Relaxed surfaces of RbZnAlF6 (Pnma)

Miller indices refer to the conventional cell with roughly a = 6.9 Å, b = 7.0 Å, c = 9.8 Å. A slab's termination, or an adsorbate's site, needn't be the most stable one. Unless it was free, the lattice is the bulk crystal's, which may come from another functional.

A (011) slab (8 Al, 48 F, 8 Rb and 8 Zn atoms), relaxed in r2SCAN+rVV10 with the first 28 atoms held:
72
Lattice="6.9079 0 0 0 12.0471 0 0 0 27.3074" pbc="T T F"
F 5.001 3.046 11.933
F 5.361 9.069 11.933
Zn 2.057 5.295 11.981
Zn 1.396 11.319 11.981
Al 3.454 2.15 12.077
Al 0 8.174 12.077
F 1.907 1.255 12.221
Zn 5.511 5.029 12.172
F 1.547 7.278 12.221
Zn 4.85 11.052 12.172
F 0.428 4.434 12.598
F 3.026 10.458 12.598
F 4.306 0.851 12.97
F 6.056 6.874 12.97
F 3.06 2.961 13.654
F 0.394 8.985 13.654
F 2.602 5.457 13.985
F 0.852 11.481 13.985
F 5.001 4.618 14.127
F 5.361 10.642 14.127
Rb 6.764 2.174 14.218
Rb 3.598 8.197 14.218
Al 3.454 4.194 14.929
Al 0 10.217 14.929
Rb 3.31 0.19 15.639
Rb 0.144 6.213 15.639
F 1.907 3.769 15.73
F 1.547 9.793 15.73
F 6.085 5.746 7.932
F 3.109 10.833 8.029
F 5.04 0.654 8.431
F 2.52 1.408 8.369
F 0.885 7.6 8.506
Rb 0.008 10.5 8.535
Rb 3.939 3.778 8.74
Al 3.484 0.111 9.104
Al 0.12 6.231 9.257
F 1.636 5.575 9.835
Rb 0.222 2.068 10.047
Rb 3.22 8.468 9.961
F 1.96 11.698 10.091
F 6.18 4.903 10.212
F 4.403 10.965 10.196
F 3.841 1.371 10.511
F 6.404 7.327 10.516
F 2.594 3.475 11.211
F 0.834 9.448 11.163
F 3.874 5.883 11.529
F 6.498 11.915 11.595
F 4.33 2.989 15.865
F 6.036 8.913 15.881
F 3.898 5.56 16.135
F 6.492 11.354 16.247
F 0.971 1.349 16.583
F 2.457 7.454 17.064
F 6.61 3.829 17.357
F 3.791 9.893 17.432
F 5.418 1.194 17.453
Zn 1.944 9.42 17.645
Zn 1.415 3.051 17.717
Al 0.046 0.306 17.79
Zn 4.894 3.069 17.827
Al 3.471 6.137 17.76
Zn 5.553 9.304 17.876
F 1.524 11.339 17.985
F 2.042 5.225 18.115
F 4.639 7.392 18.174
F 3.123 2.53 18.319
F 0.372 8.633 18.362
F 4.484 4.927 18.528
F 6.03 11.084 18.674
F 0.477 1.563 18.958

A (110) slab (12 Al, 72 F, 12 Rb and 12 Zn atoms), relaxed in r2SCAN+rVV10:
108
Lattice="9.7928 0 0 0 9.8465 0 0 0 31.2785" pbc="T T F"
F 9.014 1.654 8.115
F 6.212 3.25 8.143
Rb 3.5 3.829 8.46
F 0.658 3.879 8.561
F 5.591 6.087 8.587
F 1.734 1.492 8.836
F 3.153 6.567 9.06
Al 0.128 2.419 9.342
Zn 7.024 4.452 9.271
F 4.047 8.857 9.345
Rb 6.799 0.83 9.546
Al 4.69 7.177 9.572
Zn 2.583 0.188 9.901
F 8.397 3.135 10.104
F 7.972 5.822 10.171
F 6.165 7.949 10.178
F 9.614 0.834 10.405
F 5.516 4.15 10.575
Rb 0.959 5.886 10.668
F 1.007 2.982 10.845
F 3.528 1.382 11.039
F 8.88 8.324 11.053
F 1.561 8.917 11.078
F 4.463 6.472 11.19
F 3.232 4.243 11.534
Zn 7.424 7.045 11.635
Al 0 9.635 11.846
Al 4.833 4.838 12.052
Zn 2.372 2.5 12.228
F 6.452 5.433 12.506
F 8.298 0.417 12.583
F 1.009 1.017 12.668
F 5.128 3.276 12.929
F 8.939 6.35 12.932
F 6.435 8.115 12.926
Rb 8.545 3.316 13.042
F 0.336 8.596 13.292
F 4.135 5.601 13.491
Rb 3.659 8.497 13.51
F 5.737 0.894 13.645
F 1.533 3.659 13.584
F 1.57 6.433 13.705
F 3.356 1.638 13.806
Zn 7.192 9.431 14.151
Al 0.028 7.128 14.303
Al 4.915 2.266 14.427
Zn 2.584 4.912 14.658
F 8.285 7.818 14.919
F 6.482 2.884 15.024
F 8.21 0.727 15.339
F 4.066 3.616 15.251
F 9.556 5.645 15.309
Rb 6.141 5.834 15.572
F 5.806 8.857 15.628
Rb 1.245 1.127 15.707
F 0.91 7.951 15.65
F 3.314 6.235 15.939
F 4.66 1.316 15.969
F 8.962 3.346 16.027
F 1.586 4.077 16.255
F 3.389 8.99 16.36
Zn 7.48 2.049 16.621
Al 0.018 4.695 16.851
Al 4.925 9.68 16.976
Zn 2.295 7.377 17.128
F 8.252 5.324 17.473
F 6.467 0.528 17.573
F 0.84 6.067 17.634
F 6.429 3.303 17.694
F 9.032 1.361 17.788
Rb 8.556 8.311 17.768
F 5.232 8.212 17.987
Rb 3.649 3.645 18.236
F 4.043 0.612 18.346
F 0.231 3.686 18.35
F 1.539 8.693 18.352
F 5.905 5.944 18.61
F 3.402 6.544 18.695
F 1.556 1.529 18.773
Zn 7.269 4.461 19.051
Al 9.73 2.124 19.226
Al 4.897 7.173 19.432
Zn 2.528 9.763 19.644
F 8.128 2.718 19.745
F 9.359 0.489 20.089
F 8.424 5.58 20.24
F 6.458 7.891 20.2
F 3.984 8.484 20.225
F 5.903 3.979 20.433
Rb 5.856 1.075 20.61
F 0.619 2.812 20.704
F 4.718 6.127 20.874
F 3.076 1.139 21.107
F 1.268 8.859 21.101
F 3.501 3.826 21.175
Zn 7.479 6.773 21.378
Rb 1.902 6.132 21.733
Al 9.586 9.631 21.706
Al 5.025 4.542 21.936
F 8.943 7.95 21.934
Zn 2.128 2.51 22.008
F 8.05 0.394 22.218
F 6.63 5.469 22.442
F 0.695 0.875 22.691
F 5.554 3.082 22.717
Rb 8.397 3.133 22.818
F 1.316 3.712 23.135
F 4.117 5.308 23.164

A (101) slab (8 Al, 48 F, 8 Rb and 8 Zn atoms), relaxed in r2SCAN+rVV10 with the first 26 atoms held:
72
Lattice="7.0167 0 0 0 11.984 0 0 0 29.6803" pbc="T T F"
Zn 5.263 6.96 12.382
F 1.754 4.005 12.489
F 3.913 8.457 12.814
F 6.612 8.457 12.814
F 1.754 1.007 13.595
F 0.031 10.81 13.623
F 3.478 10.81 13.623
F 3.913 3.792 13.75
F 6.612 3.792 13.75
Rb 5.263 1.109 14.015
Rb 1.754 6.935 14.25
F 5.263 6.505 14.295
Zn 1.754 11.342 14.665
Zn 5.263 4.701 15.016
Rb 5.263 9.108 15.43
F 1.754 9.538 15.385
Rb 1.754 2.95 15.666
F 0.404 0.267 15.931
F 3.104 0.267 15.931
F 5.263 3.052 16.086
F 3.539 5.233 16.057
F 6.986 5.233 16.057
F 0.404 7.586 16.867
F 3.104 7.586 16.867
F 5.263 0.054 17.191
Zn 1.754 9.083 17.298
F 1.754 4.651 7.82
Rb 1.754 10.849 8.944
Zn 1.754 3.403 9.124
F 1.754 1.593 9.584
Rb 1.754 6.82 10.042
F 0.391 4.24 10.297
F 3.118 4.24 10.297
F 0.093 9.158 10.42
F 3.415 9.158 10.42
F 0.433 11.561 11.21
F 3.075 11.561 11.21
Zn 1.754 1.067 11.635
F 5.263 3.94 11.579
F 0.103 2.212 11.805
F 3.406 2.212 11.805
F 5.263 10.405 11.82
Al 3.528 3.96 12.01
Al 6.997 3.96 12.01
Al 0.003 10.006 11.981
Al 3.505 10.006 11.981
F 3.661 5.817 12.109
F 6.865 5.817 12.109
F 1.754 9.587 12.283
F 5.263 6.456 17.398
F 0.152 10.226 17.571
F 3.356 10.226 17.571
Al 0.019 0.099 17.67
Al 3.489 0.099 17.67
Al 3.511 6.037 17.699
Al 7.014 6.037 17.699
F 3.611 1.847 17.876
F 6.914 1.847 17.876
F 1.754 5.638 17.86
Zn 5.263 2.992 18.046
F 1.754 0.119 18.101
F 3.942 4.482 18.47
F 6.583 4.482 18.47
F 3.601 6.885 19.26
F 6.924 6.885 19.26
F 3.899 11.803 19.383
F 6.626 11.803 19.383
Rb 5.263 9.222 19.638
F 5.263 2.466 20.097
Zn 5.263 0.656 20.556
Rb 5.263 5.194 20.736
F 5.263 11.392 21.86

A (021) slab (16 Al, 96 F, 16 Rb and 16 Zn atoms), relaxed in r2SCAN+rVV10 with the first 50 atoms held:
144
Lattice="6.9079 0 0 0 20.8045 0 0 0 29.0006" pbc="T T F"
F 0.394 2.714 12.111
Rb 3.598 1.802 12.437
F 4.306 6.665 12.526
F 3.882 11.898 12.547
F 4.306 17.087 12.584
F 1.907 17.934 12.678
Zn 2.057 11.21 12.794
Zn 5.511 10.901 12.904
F 5.361 4.178 13.02
F 0.852 5.024 13.114
F 0.428 10.213 13.151
F 0.852 15.447 13.172
Rb 0.144 20.309 13.26
F 1.547 13.051 13.568
F 3.848 19.397 13.587
Al 0 3.55 13.675
Al 0 13.952 13.675
F 3.06 8.507 13.762
F 5.361 14.853 13.781
Rb 6.764 7.595 14.089
F 6.056 2.076 14.235
F 6.056 12.457 14.178
F 6.479 17.691 14.198
F 1.547 2.922 14.329
Zn 1.396 17.003 14.445
Zn 4.85 16.694 14.556
F 5.001 9.971 14.672
F 2.602 0.435 14.823
F 2.602 10.817 14.765
F 3.026 16.006 14.802
Rb 3.31 5.298 14.912
F 6.514 4.385 15.239
F 1.907 18.844 15.219
Al 3.454 9.343 15.326
Al 3.454 19.745 15.326
F 0.394 14.3 15.413
F 5.001 20.646 15.433
Rb 3.598 13.388 15.74
F 3.882 2.679 15.85
F 4.306 18.25 15.829
F 4.306 7.868 15.887
F 1.907 8.715 15.98
Zn 2.057 1.991 16.096
Zn 5.511 1.682 16.207
F 5.361 15.763 16.323
F 0.852 16.609 16.417
F 0.428 0.994 16.454
F 0.852 6.228 16.474
Rb 0.144 11.09 16.563
F 3.848 10.178 16.89
F 3.993 7.034 7.338
F 3.705 13.408 7.314
F 3.135 16.407 7.692
Zn 4.378 14.691 8.33
F 2.48 18.852 8.351
F 4.994 18.695 8.535
Rb 3.23 3.242 8.598
F 2.337 8.549 8.613
Al 3.262 7.087 8.839
F 0.339 11.999 8.826
Al 3.667 17.633 8.761
F 6.317 1.447 8.861
Rb 3.081 11.213 8.875
F 3.746 0.385 9.183
F 1.847 6.136 9.231
F 4.814 16.282 9.331
F 4.244 5.643 9.409
Zn 2.029 20.391 9.584
Zn 5.488 20.448 9.613
F 5.304 13.625 9.713
F 0.745 3.71 9.813
F 0.309 19.588 9.769
F 0.916 14.353 9.946
Rb 0.073 8.853 10.104
F 1.477 1.36 10.287
F 4.032 7.9 10.259
Al 0.024 12.851 10.297
Al 6.8 2.271 10.39
F 3.02 17.617 10.425
F 5.279 3.21 10.494
Rb 0.042 16.84 10.881
F 6.488 6.103 10.985
F 5.997 11.422 10.959
Zn 1.344 5.345 11.074
F 1.54 12.163 11.072
F 5.939 0.859 11.192
F 4.924 19.137 11.224
Zn 4.836 5.122 11.26
F 2.982 4.372 11.436
F 2.64 9.667 11.531
F 2.573 19.98 11.469
F 1.989 7.239 11.751
Rb 3.297 14.437 11.777
F 6.493 13.642 11.949
Al 3.492 8.178 12.006
Al 3.461 18.538 12.036
F 5.04 9.051 12.194
F 1.586 3.841 16.807
Al 0.039 4.714 16.994
Al 0.007 15.159 16.965
F 3.039 20.055 17.051
F 5.443 5.653 17.249
Rb 6.751 19.26 17.224
F 6.094 3.225 17.47
F 6.027 13.717 17.532
F 6.436 8.52 17.565
Zn 1.382 7.77 17.741
F 2.486 12.033 17.808
F 1.47 14.56 17.776
F 4.994 0.729 17.929
Zn 4.797 7.547 17.926
F 2.543 1.47 18.041
F 3.035 6.79 18.016
Rb 3.496 16.857 18.12
F 1.825 9.683 18.507
Al 3.346 10.622 18.611
F 6.474 16.08 18.576
Al 3.478 0.041 18.704
F 0.578 4.993 18.741
F 4.931 11.532 18.714
Rb 3.527 4.039 18.896
F 4.37 19.344 19.054
F 4.199 9.182 19.188
F 3.763 14.109 19.231
F 1.85 20.072 19.287
Zn 2.034 13.249 19.388
Zn 5.483 13.306 19.416
F 0.79 7.249 19.592
F 1.361 17.415 19.67
F 5.3 6.756 19.77
F 0.293 12.507 19.818
Rb 6.535 1.68 20.125
F 2.863 11.446 20.14
F 3.793 0.893 20.174
Al 6.716 5.805 20.162
Al 0.213 16.064 20.239
F 5.791 4.343 20.388
Rb 6.684 9.65 20.402
F 1.54 15.002 20.466
F 5.934 14.845 20.65
Zn 0.924 19.005 20.67
F 6.589 17.289 21.309
F 0.539 5.858 21.662
F 0.251 20.289 21.686

A (001) slab (8 Al, 48 F, 8 Rb and 8 Zn atoms), relaxed in r2SCAN+rVV10:
72
Lattice="6.9079 0 0 0 7.0167 0 0 0 35.1575" pbc="T T F"
F 5.079 1.754 6.677
Zn 6.176 1.754 8.07
F 0.616 0.357 8.67
F 0.616 3.151 8.67
Rb 3.358 5.263 8.966
F 5.24 0.424 9.52
F 5.24 3.085 9.52
F 6.517 5.263 9.9
Al 6.816 0 10.276
Al 6.816 3.508 10.276
F 0.226 1.754 10.747
F 1.505 3.918 10.975
F 1.505 6.607 10.975
Rb 3.534 1.754 11.46
F 3.788 5.263 11.81
F 6.007 3.639 11.864
F 6.007 6.886 11.864
Zn 1.96 5.263 12.502
Zn 5.413 5.263 12.914
F 2.511 3.528 13.542
F 2.511 6.997 13.542
F 0.374 5.263 13.613
Rb 0.048 1.754 13.905
F 4.899 3.907 14.35
F 4.899 6.618 14.35
F 3.737 1.754 14.886
Al 3.334 0.002 15.136
Al 3.334 3.507 15.136
F 2.942 5.263 15.382
F 1.781 0.407 15.934
F 1.781 3.102 15.934
Rb 6.651 5.263 16.368
F 4.172 0.028 16.722
F 6.349 1.754 16.69
F 4.172 3.481 16.722
Zn 1.268 1.754 17.411
Zn 4.721 1.754 17.746
F 0.718 0.028 18.435
F 0.718 3.481 18.435
F 2.895 1.754 18.468
Rb 3.197 5.263 18.789
F 5.235 0.407 19.224
F 5.235 3.102 19.224
F 6.396 5.263 19.775
Al 6.788 0.002 20.022
Al 6.788 3.507 20.022
F 0.283 1.754 20.271
F 1.446 3.907 20.807
F 1.446 6.618 20.807
Rb 3.501 1.754 21.252
F 3.828 5.263 21.545
F 5.965 3.528 21.615
F 5.965 6.997 21.615
Zn 1.959 5.263 22.244
Zn 5.414 5.263 22.656
F 2.553 3.639 23.294
F 0.334 5.263 23.347
F 2.553 6.886 23.294
Rb 0.08 1.754 23.697
F 4.959 3.918 24.182
F 4.959 6.607 24.182
F 3.68 1.754 24.411
Al 3.362 0 24.881
Al 3.362 3.508 24.881
F 3.063 5.263 25.258
F 1.786 0.424 25.638
F 1.786 3.085 25.638
Rb 6.812 5.263 26.191
F 4.07 0.357 26.488
F 4.07 3.151 26.488
Zn 2.722 1.754 27.088
F 1.625 1.754 28.48

A (110) slab (12 Al, 72 F, 12 Rb and 12 Zn atoms), relaxed in r2SCAN+rVV10 with the first 50 atoms held:
108
Lattice="9.7928 0 0 0 9.8465 0 0 0 31.2785" pbc="T T F"
F 6.473 5.389 12.533
F 8.216 0.422 12.576
F 0.812 1.219 12.766
F 5.156 3.243 12.897
F 6.45 8.142 12.873
F 8.981 6.395 13.023
Rb 8.565 3.418 13.075
F 4.084 5.566 13.333
Rb 3.668 8.543 13.281
F 1.553 3.82 13.483
F 0.259 8.719 13.459
F 5.708 0.896 13.59
F 3.32 1.693 13.78
F 1.577 6.573 13.823
Zn 7.181 9.422 14.173
Al 4.896 2.269 14.409
Al 0 7.192 14.409
Zn 2.612 4.963 14.644
F 6.473 2.845 15.037
F 8.216 7.812 14.994
F 4.084 3.642 15.227
F 8.24 0.719 15.334
F 9.534 5.666 15.359
Rb 6.124 5.841 15.537
F 5.708 8.818 15.484
Rb 1.228 1.12 15.742
F 0.812 7.989 15.794
F 4.637 1.295 15.92
F 3.343 6.243 15.945
F 8.981 3.319 16.051
F 1.577 4.116 16.241
F 3.32 8.996 16.284
Zn 7.509 1.999 16.634
Al 0 4.692 16.87
Al 4.896 9.615 16.87
Zn 2.284 7.386 17.105
F 6.473 0.389 17.456
F 8.216 5.268 17.499
F 0.812 6.066 17.689
F 6.45 3.142 17.795
F 5.156 8.089 17.82
F 8.981 1.395 17.945
Rb 8.565 8.264 17.998
Rb 3.668 3.543 18.203
F 4.084 0.566 18.256
F 0.259 3.718 18.381
F 1.553 8.666 18.406
F 5.708 5.742 18.513
F 1.577 1.572 18.745
F 3.32 6.539 18.702
F 6.28 3.685 7.755
Rb 3.682 3.219 8.262
F 4.17 0.503 8.509
F 0.847 3.745 8.564
F 5.43 6.197 8.682
F 1.396 1.319 8.897
F 3.261 7.607 9.016
Zn 6.945 4.684 9.105
F 8.35 2.937 9.438
Al 0.224 2.467 9.537
Zn 2.838 0.036 9.735
Al 4.836 7.457 9.734
F 6.487 7.945 10.069
F 8.059 5.687 10.268
F 9.407 0.977 10.482
Rb 6.255 1.059 10.473
F 5.689 4.005 10.556
Rb 1.16 6.084 10.651
F 4.349 8.857 10.741
F 3.306 1.544 10.951
F 0.757 3.208 11.017
F 4.558 6.343 11.069
F 8.997 8.312 11.141
F 1.547 9.182 11.133
F 3.302 4.187 11.369
Zn 7.517 7.029 11.673
Al 9.776 9.723 11.907
Al 4.884 4.771 11.96
Zn 2.313 2.554 12.228
Zn 7.209 4.408 19.051
Al 9.78 2.191 19.319
Al 4.88 7.085 19.371
Zn 2.621 9.779 19.605
F 8.199 2.774 19.909
F 6.444 7.626 20.145
F 4.1 8.495 20.138
F 9.454 0.619 20.209
F 5.654 3.754 20.261
F 8.203 5.418 20.328
F 9.245 7.951 20.537
Rb 6.056 0.878 20.627
F 0.793 2.956 20.723
Rb 1.358 5.902 20.805
F 4.51 5.985 20.796
F 3.162 1.274 21.01
F 1.591 8.862 21.209
Zn 7.734 6.925 21.543
Al 9.733 9.351 21.545
Al 5.12 4.494 21.741
F 3.454 4.025 21.84
Zn 2.049 2.277 22.173
F 8.158 9.201 22.262
F 6.292 5.643 22.382
F 0.533 0.764 22.597
F 5.744 3.216 22.714
F 9.066 6.459 22.769
Rb 8.579 3.743 23.016
F 1.384 3.276 23.524

A (001) slab (8 Al, 48 F, 8 Rb and 8 Zn atoms), relaxed in r2SCAN+rVV10 with the first 42 atoms held:
72
Lattice="6.9079 0 0 0 7.0167 0 0 0 35.5092" pbc="T T F"
F 0.852 0.031 12.846
F 0.852 3.478 12.846
F 3.026 1.754 12.87
Rb 3.31 5.263 13.195
F 5.361 0.404 13.611
F 5.361 3.104 13.611
F 6.514 5.263 14.164
Al 0 0 14.423
Al 0 3.508 14.423
F 0.394 1.754 14.682
F 1.547 3.913 15.235
F 1.547 6.612 15.235
Rb 3.598 1.754 15.651
F 6.056 3.539 16
F 3.882 5.263 15.976
F 6.056 6.986 16
Zn 2.057 5.263 16.707
Zn 5.511 5.263 17.035
F 2.602 3.539 17.743
F 2.602 6.986 17.743
F 0.428 5.263 17.766
Rb 0.144 1.754 18.092
F 5.001 3.913 18.508
F 5.001 6.612 18.508
F 3.848 1.754 19.06
Al 3.454 0 19.32
Al 3.454 3.508 19.32
F 3.06 5.263 19.579
F 1.907 0.404 20.132
F 1.907 3.104 20.132
Rb 6.764 5.263 20.548
F 4.306 0.031 20.896
F 6.479 1.754 20.873
F 4.306 3.478 20.896
Zn 1.396 1.754 21.604
Zn 4.85 1.754 21.932
F 0.852 0.031 22.639
F 0.852 3.478 22.639
F 3.026 1.754 22.663
Rb 3.31 5.263 22.988
F 5.361 0.404 23.404
F 5.361 3.104 23.404
F 2.553 3.254 8.067
Rb 0 1.961 8.332
F 4.737 6.733 8.502
F 5.038 3.853 8.818
Al 3.472 3.496 9.512
F 3.92 1.711 9.632
F 3.009 5.28 9.693
Al 3.58 6.973 9.714
F 1.913 0.385 10.116
F 1.917 3.136 10.455
Rb 6.739 5.182 10.71
F 6.473 1.71 11.096
F 4.286 3.586 11.182
F 4.387 6.868 11.238
Zn 1.394 1.761 11.809
Zn 4.841 1.814 12.139
F 6.539 5.262 23.866
Al 6.905 3.518 24.228
Al 6.905 7.007 24.227
F 0.355 1.754 24.512
F 1.536 3.937 25.074
F 1.537 6.588 25.073
Rb 3.606 1.754 25.458
F 5.948 3.671 25.729
F 5.948 6.854 25.729
Zn 2.027 5.262 26.604
Zn 5.27 5.262 26.752
F 3.611 4.069 26.917
F 3.61 6.456 26.917
F 0.282 5.262 27.447

A (011) slab (12 Al, 72 F, 12 Rb and 12 Zn atoms), relaxed in r2SCAN+rVV10 with the first 46 atoms held:
108
Lattice="6.9079 0 0 0 12.0471 0 0 0 33.0112" pbc="T T F"
F 4.306 0.851 12.97
F 6.056 6.874 12.97
F 3.06 2.961 13.654
F 0.394 8.985 13.654
F 2.602 5.457 13.985
F 0.852 11.481 13.985
F 5.001 4.618 14.127
F 5.361 10.642 14.127
Rb 6.764 2.174 14.218
Rb 3.598 8.197 14.218
Al 3.454 4.194 14.929
Al 0 10.217 14.929
Rb 3.31 0.19 15.639
Rb 0.144 6.213 15.639
F 1.907 3.769 15.73
F 1.547 9.793 15.73
F 4.306 2.93 15.872
F 6.056 8.953 15.872
F 3.848 5.426 16.204
F 6.514 11.45 16.204
F 0.852 1.513 16.887
F 2.602 7.537 16.887
F 6.479 3.953 17.259
F 3.882 9.976 17.259
F 5.361 1.109 17.636
F 5.001 7.132 17.636
Zn 1.396 3.359 17.685
Zn 2.057 9.382 17.685
Al 0 0.213 17.781
Al 3.454 6.237 17.781
Zn 4.85 3.092 17.876
F 1.907 5.342 17.925
Zn 5.511 9.115 17.876
F 1.547 11.365 17.925
F 3.026 2.498 18.302
F 0.428 8.521 18.302
F 4.306 4.937 18.674
F 6.056 10.961 18.674
F 0.394 1.024 19.357
F 3.06 7.048 19.357
F 0.852 3.521 19.689
F 2.602 9.544 19.689
F 5.361 2.681 19.831
F 5.001 8.705 19.831
Rb 3.598 0.237 19.922
Rb 6.764 6.26 19.922
F 6.046 5.796 7.95
F 3.081 10.852 8.03
F 5.036 0.657 8.426
F 2.522 1.429 8.388
F 0.874 7.638 8.543
Rb 0.025 10.508 8.527
Rb 3.914 3.838 8.744
Al 3.484 0.121 9.102
Al 0.09 6.27 9.273
F 1.609 5.559 9.785
Rb 0.215 2.083 10.042
Rb 3.195 8.477 9.986
F 1.969 11.715 10.113
F 6.172 4.934 10.234
F 4.413 10.965 10.185
F 3.855 1.358 10.524
F 6.285 7.38 10.481
F 2.586 3.457 11.197
F 0.752 9.491 11.17
F 3.864 5.888 11.524
F 6.504 11.95 11.62
F 4.992 3.08 11.924
Zn 2.063 5.282 11.954
F 1.455 7.241 12.037
F 5.289 9.073 11.996
Zn 1.414 11.336 12.001
Al 3.454 2.141 12.074
Al 6.832 8.198 12.062
Zn 5.511 5.046 12.183
Zn 4.84 11.088 12.152
F 1.898 1.277 12.265
F 0.444 4.461 12.615
F 3.018 10.425 12.586
Al 0.002 2.253 20.621
Al 3.464 8.302 20.623
F 1.572 1.776 21.383
Rb 3.431 4.247 21.455
F 1.996 7.933 21.547
F 6.044 0.961 21.594
F 4.364 7.091 21.569
Rb 0.153 10.204 21.575
F 3.948 9.675 21.839
F 6.531 3.398 21.944
F 1.037 5.434 22.289
F 2.496 11.53 22.769
F 3.819 1.922 23.147
F 6.683 7.882 23.124
F 5.487 5.287 23.161
Zn 1.968 1.429 23.303
Al 0.105 4.377 23.486
Zn 1.484 7.099 23.47
Zn 4.937 7.156 23.523
Al 3.518 10.225 23.47
Zn 5.584 1.333 23.583
F 1.572 3.35 23.656
F 2.102 9.333 23.896
F 4.674 11.481 23.904
F 0.402 0.646 24.049
F 3.193 6.593 24.067
F 4.557 9.013 24.207
F 6.079 3.115 24.368
F 0.557 5.602 24.677
